Relaxed structures from a DFT study of CH3CHNHCH3 adsorbed on Co/Si-terminated CoSi2(110)

They can include metastable forms and reference structures, such as a clean host or a free molecule. Learned potentials proposed many of the starting structures, and made any amorphous part.

A slab (C3Co30H8NSi60), relaxed in rev-vdW-DF2 with the first 54 atoms held:
102
Lattice="11.3475 0 0 -3.7825 10.6985 0 0 0 25" pbc="T T F"
Co 0 0 6
Si 6.935 0.446 6
Si 9.456 1.337 6
Co 5.043 1.783 6
Si 0.63 2.229 6
Si 3.152 3.12 6
Co -1.261 3.566 6
Si 5.674 4.012 6
Si 8.195 4.904 6
Co 3.783 5.349 6
Si -0.63 5.795 6
Si 1.891 6.687 6
Co -2.522 7.132 6
Si 4.413 7.578 6
Si 6.935 8.47 6
Co 2.522 8.915 6
Si -1.891 9.361 6
Si 0.63 10.253 6
Si 1.261 0.446 7.891
Co 8.195 0.892 7.891
Si 3.783 1.337 7.891
Si 6.304 2.229 7.891
Co 1.891 2.675 7.891
Si 8.826 3.12 7.891
Si 0 4.012 7.891
Co 6.935 4.458 7.891
Si 2.522 4.904 7.891
Si 5.043 5.795 7.891
Co 0.63 6.241 7.891
Si 7.565 6.687 7.891
Si -1.261 7.578 7.891
Co 5.674 8.024 7.891
Si 1.261 8.47 7.891
Si 3.782 9.361 7.891
Co -0.63 9.807 7.891
Si 6.304 10.253 7.891
Co 0 0 9.783
Si 6.935 0.446 9.783
Si 9.456 1.337 9.783
Co 5.043 1.783 9.783
Si 0.63 2.229 9.783
Si 3.152 3.12 9.783
Co -1.261 3.566 9.783
Si 5.674 4.012 9.783
Si 8.195 4.904 9.783
Co 3.783 5.349 9.783
Si -0.63 5.795 9.783
Si 1.891 6.687 9.783
Co -2.522 7.132 9.783
Si 4.413 7.578 9.783
Si 6.935 8.47 9.783
Co 2.522 8.915 9.783
Si -1.891 9.361 9.783
Si 0.63 10.253 9.783
Co 8.182 0.871 11.598
Si 3.763 1.326 11.648
Co 1.919 2.688 11.607
Co 0.612 6.237 11.642
Si -1.233 7.589 11.627
Co -0.653 9.812 11.619
Si 1.246 0.477 11.693
Si 6.308 2.215 11.693
Si 8.837 3.082 11.714
Si 0.026 4.003 11.678
Si 2.523 4.909 11.677
Si 5.059 5.824 11.682
Si 7.574 6.691 11.711
Co 5.692 8.054 11.667
Si 1.252 8.476 11.694
Si 3.756 9.347 11.715
Si 6.307 10.293 11.705
Co 6.952 4.455 11.778
Si 6.952 0.439 13.546
Co 4.991 1.652 13.47
Co -1.127 3.377 13.531
Si 5.563 3.928 13.512
Si 8.381 4.935 13.545
Co 3.762 5.361 13.514
Si 1.866 6.681 13.532
Co -2.41 7.234 13.466
Si 4.385 7.568 13.518
Si 7.031 8.582 13.505
Co -0.047 0.205 13.577
Si 9.248 1.283 13.616
Si 0.899 2.307 13.641
Si 3.18 3.098 13.599
Si -0.605 5.697 13.591
Co 2.473 8.911 13.584
Si -1.929 9.495 13.584
Si 0.521 10.159 13.586
H 6.952 2.898 15.21
N 6.485 3.824 15.267
C 7.548 4.877 15.315
H 7.009 5.837 15.412
H 4.835 2.996 16.299
H 9.028 3.704 16.395
C 5.553 3.817 16.425
H 5.008 4.771 16.437
H 9.302 5.456 16.426
C 8.523 4.681 16.468
H 6.107 3.684 17.363
H 8.033 4.756 17.452

A slab (C3Co30H8NSi60), relaxed in rev-vdW-DF2 with the first 54 atoms held:
102
Lattice="11.3475 0 0 -3.7825 10.6985 0 0 0 25" pbc="T T F"
Co 0 0 6
Si 6.935 0.446 6
Si 9.456 1.337 6
Co 5.043 1.783 6
Si 0.63 2.229 6
Si 3.152 3.12 6
Co -1.261 3.566 6
Si 5.674 4.012 6
Si 8.195 4.904 6
Co 3.783 5.349 6
Si -0.63 5.795 6
Si 1.891 6.687 6
Co -2.522 7.132 6
Si 4.413 7.578 6
Si 6.935 8.47 6
Co 2.522 8.915 6
Si -1.891 9.361 6
Si 0.63 10.253 6
Si 1.261 0.446 7.891
Co 8.195 0.892 7.891
Si 3.783 1.337 7.891
Si 6.304 2.229 7.891
Co 1.891 2.675 7.891
Si 8.826 3.12 7.891
Si 0 4.012 7.891
Co 6.935 4.458 7.891
Si 2.522 4.904 7.891
Si 5.043 5.795 7.891
Co 0.63 6.241 7.891
Si 7.565 6.687 7.891
Si -1.261 7.578 7.891
Co 5.674 8.024 7.891
Si 1.261 8.47 7.891
Si 3.782 9.361 7.891
Co -0.63 9.807 7.891
Si 6.304 10.253 7.891
Co 0 0 9.783
Si 6.935 0.446 9.783
Si 9.456 1.337 9.783
Co 5.043 1.783 9.783
Si 0.63 2.229 9.783
Si 3.152 3.12 9.783
Co -1.261 3.566 9.783
Si 5.674 4.012 9.783
Si 8.195 4.904 9.783
Co 3.783 5.349 9.783
Si -0.63 5.795 9.783
Si 1.891 6.687 9.783
Co -2.522 7.132 9.783
Si 4.413 7.578 9.783
Si 6.935 8.47 9.783
Co 2.522 8.915 9.783
Si -1.891 9.361 9.783
Si 0.63 10.253 9.783
Co 1.9 2.666 11.623
Co 0.593 6.257 11.617
Co 5.678 8.015 11.601
Co -0.61 9.812 11.612
Si 1.266 0.432 11.69
Co 8.201 0.873 11.659
Si 3.796 1.336 11.691
Si 6.314 2.224 11.677
Si 8.836 3.099 11.684
Si 0.017 4.019 11.661
Si 2.497 4.917 11.68
Si 5.016 5.814 11.694
Si -1.304 7.602 11.74
Si 1.275 8.467 11.701
Si 3.778 9.335 11.702
Si 6.326 10.243 11.694
Co 6.959 4.486 11.752
Si 7.608 6.725 11.779
Si 5.521 3.972 13.415
Si 6.913 0.426 13.512
Si 9.528 1.342 13.522
Si 0.654 2.184 13.536
Co -1.204 3.566 13.5
Si -0.614 5.821 13.548
Si 6.793 8.475 13.541
Co 5.039 1.768 13.553
Si 3.105 3.111 13.555
Si 8.278 4.913 13.596
Co 3.716 5.372 13.553
Si 1.782 6.664 13.573
Si 4.465 7.589 13.569
Co 2.529 8.875 13.57
Si -1.739 9.457 13.578
Si 0.629 10.222 13.56
Co -3.737 10.633 13.572
Co -2.529 7.317 13.712
H 6.685 5.779 15.342
C 7.73 5.429 15.412
N 8.552 6.66 15.637
H -1.854 6.36 15.922
H 7.245 3.501 16.258
H 7.034 7.921 16.381
H 8.921 4.006 16.548
C 7.881 4.368 16.493
C 8.03 7.569 16.68
H -2.649 8.438 16.76
H 7.585 4.743 17.486
H 7.963 7.065 17.657

A slab (C3Co30H8NSi60), relaxed in rev-vdW-DF2 with the first 54 atoms held:
102
Lattice="11.3475 0 0 -3.7825 10.6985 0 0 0 25" pbc="T T F"
Co 0 0 6
Si 6.935 0.446 6
Si 9.456 1.337 6
Co 5.043 1.783 6
Si 0.63 2.229 6
Si 3.152 3.12 6
Co -1.261 3.566 6
Si 5.674 4.012 6
Si 8.195 4.904 6
Co 3.783 5.349 6
Si -0.63 5.795 6
Si 1.891 6.687 6
Co -2.522 7.132 6
Si 4.413 7.578 6
Si 6.935 8.47 6
Co 2.522 8.915 6
Si -1.891 9.361 6
Si 0.63 10.253 6
Si 1.261 0.446 7.891
Co 8.195 0.892 7.891
Si 3.783 1.337 7.891
Si 6.304 2.229 7.891
Co 1.891 2.675 7.891
Si 8.826 3.12 7.891
Si 0 4.012 7.891
Co 6.935 4.458 7.891
Si 2.522 4.904 7.891
Si 5.043 5.795 7.891
Co 0.63 6.241 7.891
Si 7.565 6.687 7.891
Si -1.261 7.578 7.891
Co 5.674 8.024 7.891
Si 1.261 8.47 7.891
Si 3.782 9.361 7.891
Co -0.63 9.807 7.891
Si 6.304 10.253 7.891
Co 0 0 9.783
Si 6.935 0.446 9.783
Si 9.456 1.337 9.783
Co 5.043 1.783 9.783
Si 0.63 2.229 9.783
Si 3.152 3.12 9.783
Co -1.261 3.566 9.783
Si 5.674 4.012 9.783
Si 8.195 4.904 9.783
Co 3.783 5.349 9.783
Si -0.63 5.795 9.783
Si 1.891 6.687 9.783
Co -2.522 7.132 9.783
Si 4.413 7.578 9.783
Si 6.935 8.47 9.783
Co 2.522 8.915 9.783
Si -1.891 9.361 9.783
Si 0.63 10.253 9.783
Co 8.182 0.872 11.594
Si 3.761 1.322 11.645
Co 1.921 2.689 11.606
Co 0.612 6.234 11.64
Si -1.232 7.587 11.628
Co -0.653 9.81 11.613
Si 1.25 0.476 11.69
Si 6.307 2.217 11.698
Si 8.841 3.086 11.722
Si 0.028 4.001 11.677
Si 2.524 4.91 11.679
Si 5.058 5.818 11.681
Si 7.573 6.691 11.705
Co 5.69 8.052 11.682
Si 1.247 8.473 11.691
Si 3.753 9.35 11.709
Si 6.304 10.298 11.696
Co 6.956 4.456 11.791
Si 6.959 0.432 13.54
Co 4.987 1.635 13.466
Co -1.11 3.368 13.533
Si 5.571 3.927 13.527
Co 3.767 5.349 13.521
Si 1.861 6.676 13.539
Co -2.412 7.228 13.464
Si 4.341 7.563 13.494
Si 7.06 8.604 13.47
Co -0.043 0.208 13.571
Si 9.252 1.278 13.612
Si 0.913 2.307 13.647
Si 3.188 3.087 13.602
Si 8.389 4.941 13.561
Si -0.594 5.689 13.602
Co 2.459 8.917 13.578
Si -1.919 9.495 13.592
Si 0.497 10.15 13.599
H 7.039 2.752 14.996
N 6.579 3.657 15.227
C 7.679 4.667 15.373
H 6.344 6.381 15.572
H 8.489 4.19 15.955
C 7.21 5.929 16.08
H 8.02 6.674 16.078
H 5.114 2.534 16.241
C 5.735 3.421 16.428
H 5.079 4.284 16.592
H 6.94 5.736 17.131
H 6.372 3.253 17.308

A slab (C3Co30H8NSi60), relaxed in rev-vdW-DF2 with the first 54 atoms held:
102
Lattice="11.3475 0 0 -3.7825 10.6985 0 0 0 25" pbc="T T F"
Co 0 0 6
Si 6.935 0.446 6
Si 9.456 1.337 6
Co 5.043 1.783 6
Si 0.63 2.229 6
Si 3.152 3.12 6
Co -1.261 3.566 6
Si 5.674 4.012 6
Si 8.195 4.904 6
Co 3.783 5.349 6
Si -0.63 5.795 6
Si 1.891 6.687 6
Co -2.522 7.132 6
Si 4.413 7.578 6
Si 6.935 8.47 6
Co 2.522 8.915 6
Si -1.891 9.361 6
Si 0.63 10.253 6
Si 1.261 0.446 7.891
Co 8.195 0.892 7.891
Si 3.783 1.337 7.891
Si 6.304 2.229 7.891
Co 1.891 2.675 7.891
Si 8.826 3.12 7.891
Si 0 4.012 7.891
Co 6.935 4.458 7.891
Si 2.522 4.904 7.891
Si 5.043 5.795 7.891
Co 0.63 6.241 7.891
Si 7.565 6.687 7.891
Si -1.261 7.578 7.891
Co 5.674 8.024 7.891
Si 1.261 8.47 7.891
Si 3.782 9.361 7.891
Co -0.63 9.807 7.891
Si 6.304 10.253 7.891
Co 0 0 9.783
Si 6.935 0.446 9.783
Si 9.456 1.337 9.783
Co 5.043 1.783 9.783
Si 0.63 2.229 9.783
Si 3.152 3.12 9.783
Co -1.261 3.566 9.783
Si 5.674 4.012 9.783
Si 8.195 4.904 9.783
Co 3.783 5.349 9.783
Si -0.63 5.795 9.783
Si 1.891 6.687 9.783
Co -2.522 7.132 9.783
Si 4.413 7.578 9.783
Si 6.935 8.47 9.783
Co 2.522 8.915 9.783
Si -1.891 9.361 9.783
Si 0.63 10.253 9.783
Co 1.899 2.668 11.617
Co 0.598 6.255 11.614
Co 5.675 8.015 11.611
Co -0.61 9.81 11.612
Si 1.265 0.433 11.694
Co 8.197 0.873 11.663
Si 3.789 1.334 11.688
Si 6.31 2.219 11.682
Si 8.837 3.095 11.677
Si 0.015 4.02 11.664
Si 2.499 4.915 11.687
Si 5.015 5.814 11.695
Si 7.594 6.726 11.747
Si -1.292 7.596 11.725
Si 1.276 8.464 11.703
Si 3.775 9.336 11.703
Si 6.323 10.246 11.693
Co 6.959 4.483 11.77
Si 5.492 3.955 13.405
Si 6.903 0.424 13.512
Si 9.518 1.354 13.524
Si 0.655 2.198 13.534
Co -1.21 3.574 13.506
Si 6.83 8.467 13.532
Co 5.022 1.756 13.554
Si 3.088 3.105 13.562
Si 8.32 4.947 13.556
Co 3.723 5.375 13.565
Si -0.602 5.829 13.571
Si 1.781 6.662 13.576
Si 4.459 7.587 13.566
Co 2.529 8.875 13.574
Si -1.77 9.422 13.562
Si 0.616 10.21 13.557
Co -3.749 10.648 13.571
Co -2.549 7.266 13.701
H 6.694 5.587 15.252
N 7.683 5.296 15.36
C 8.495 6.554 15.58
H -1.882 6.202 15.965
H 7.12 3.399 16.11
H 6.837 7.774 16.319
H 8.813 3.881 16.431
C 7.775 4.236 16.394
C 7.854 7.47 16.613
H -2.894 8.385 16.713
H 7.475 4.633 17.374
H 7.802 6.995 17.61

A slab (C3Co30H8NSi60), relaxed in rev-vdW-DF2 with the first 54 atoms held:
102
Lattice="11.3475 0 0 -3.7825 10.6985 0 0 0 25" pbc="T T F"
Co 0 0 6
Si 6.935 0.446 6
Si 9.456 1.337 6
Co 5.043 1.783 6
Si 0.63 2.229 6
Si 3.152 3.12 6
Co -1.261 3.566 6
Si 5.674 4.012 6
Si 8.195 4.904 6
Co 3.783 5.349 6
Si -0.63 5.795 6
Si 1.891 6.687 6
Co -2.522 7.132 6
Si 4.413 7.578 6
Si 6.935 8.47 6
Co 2.522 8.915 6
Si -1.891 9.361 6
Si 0.63 10.253 6
Si 1.261 0.446 7.891
Co 8.195 0.892 7.891
Si 3.783 1.337 7.891
Si 6.304 2.229 7.891
Co 1.891 2.675 7.891
Si 8.826 3.12 7.891
Si 0 4.012 7.891
Co 6.935 4.458 7.891
Si 2.522 4.904 7.891
Si 5.043 5.795 7.891
Co 0.63 6.241 7.891
Si 7.565 6.687 7.891
Si -1.261 7.578 7.891
Co 5.674 8.024 7.891
Si 1.261 8.47 7.891
Si 3.782 9.361 7.891
Co -0.63 9.807 7.891
Si 6.304 10.253 7.891
Co 0 0 9.783
Si 6.935 0.446 9.783
Si 9.456 1.337 9.783
Co 5.043 1.783 9.783
Si 0.63 2.229 9.783
Si 3.152 3.12 9.783
Co -1.261 3.566 9.783
Si 5.674 4.012 9.783
Si 8.195 4.904 9.783
Co 3.783 5.349 9.783
Si -0.63 5.795 9.783
Si 1.891 6.687 9.783
Co -2.522 7.132 9.783
Si 4.413 7.578 9.783
Si 6.935 8.47 9.783
Co 2.522 8.915 9.783
Si -1.891 9.361 9.783
Si 0.63 10.253 9.783
Co 8.221 0.895 11.644
Co 6.906 4.443 11.611
Co 0.641 6.261 11.594
Co 5.693 8.014 11.621
Si 6.274 10.233 11.618
Si 1.243 0.448 11.717
Si 3.768 1.314 11.687
Si 6.313 2.223 11.665
Si 8.808 3.132 11.685
Si -0.012 4.051 11.712
Si 2.514 4.92 11.684
Si 5.056 5.799 11.66
Si 7.578 6.654 11.693
Si -1.267 7.536 11.703
Si 1.283 8.488 11.71
Si 3.791 9.353 11.693
Co -0.655 9.781 11.671
Co 1.874 2.681 11.789
Si 6.975 0.445 13.532
Co 5.091 1.765 13.498
Si 3.271 3.2 13.521
Co 9.974 3.745 13.545
Co 3.818 5.452 13.481
Si 1.88 6.705 13.515
Si -2.003 9.237 13.488
Si 0.665 10.265 13.51
Co 7.434 10.584 13.459
Si 9.443 1.436 13.594
Si 0.461 2.21 13.566
Si 5.653 4.022 13.615
Si 7.941 4.82 13.635
Si -0.434 5.855 13.602
Co 8.866 6.932 13.579
Si 4.505 7.652 13.578
Si 6.959 8.327 13.592
Co 2.568 8.923 13.583
H 1.877 0.99 15.127
C 1.397 1.975 15.277
N 2.558 2.933 15.377
H 1.408 4.675 15.723
H 3.346 2.443 15.829
H 3.156 4.845 16.047
C 2.289 4.176 16.144
H -0.207 1.097 16.391
C 0.519 1.914 16.518
H -0.057 2.838 16.672
H 2.117 3.939 17.203
H 1.105 1.701 17.428
